Relaxed structures: CaAuAl4Ge2

In CaAuAl4Ge2, every Au atom was replaced by Ni or Cu. Each began in the structure of CaAuAl4Ge2, and the atoms and the lattice relaxed within its symmetry.

CaAuAl4Ge2 (R-3m), relaxed in PBEsol (Quantum ESPRESSO):
{"group": "R-3m", "cell": {"a": 4.172, "c": 31.806}, "sites": [["Al", "6c", 0, 0, 0.1948], ["Al", "6c", 0, 0, 0.4177], ["Au", "3b", 0, 0, 0.5], ["Ca", "3a", 0, 0, 0], ["Ge", "6c", 0, 0, 0.2765]]}

CaNiAl4Ge2 (R-3m), relaxed in PBEsol (Quantum ESPRESSO):
{"group": "R-3m", "cell": {"a": 4.065, "c": 31.259}, "sites": [["Al", "6c", 0, 0, 0.1905], ["Al", "6c", 0, 0, 0.423], ["Ca", "3a", 0, 0, 0], ["Ge", "6c", 0, 0, 0.2744], ["Ni", "3b", 0, 0, 0.5]]}

CaCuAl4Ge2 (R-3m), relaxed in PBEsol (Quantum ESPRESSO):
{"group": "R-3m", "cell": {"a": 4.097, "c": 31.314}, "sites": [["Al", "6c", 0, 0, 0.1917], ["Al", "6c", 0, 0, 0.4208], ["Ca", "3a", 0, 0, 0], ["Cu", "3b", 0, 0, 0.5], ["Ge", "6c", 0, 0, 0.275]]}

CaNiAl4Ge2 (R-3m), held on the lattice of CaAuAl4Ge2, relaxed in r2SCAN (VASP):
{"group": "R-3m", "cell": {"a": 4.18, "c": 32.1}, "sites": [["Al", "6c", 0, 0, 0.1892], ["Al", "6c", 0, 0, 0.4242], ["Ca", "3a", 0, 0, 0], ["Ge", "6c", 0, 0, 0.2714], ["Ni", "3b", 0, 0, 0.5]]}

CaNiAl4Ge2 (R-3m), held on the lattice of CaAuAl4Ge2, relaxed in PBEsol (Quantum ESPRESSO):
{"group": "R-3m", "cell": {"a": 4.172, "c": 31.807}, "sites": [["Al", "6c", 0, 0, 0.1893], ["Al", "6c", 0, 0, 0.4237], ["Ca", "3a", 0, 0, 0], ["Ge", "6c", 0, 0, 0.2727], ["Ni", "3b", 0, 0, 0.5]]}
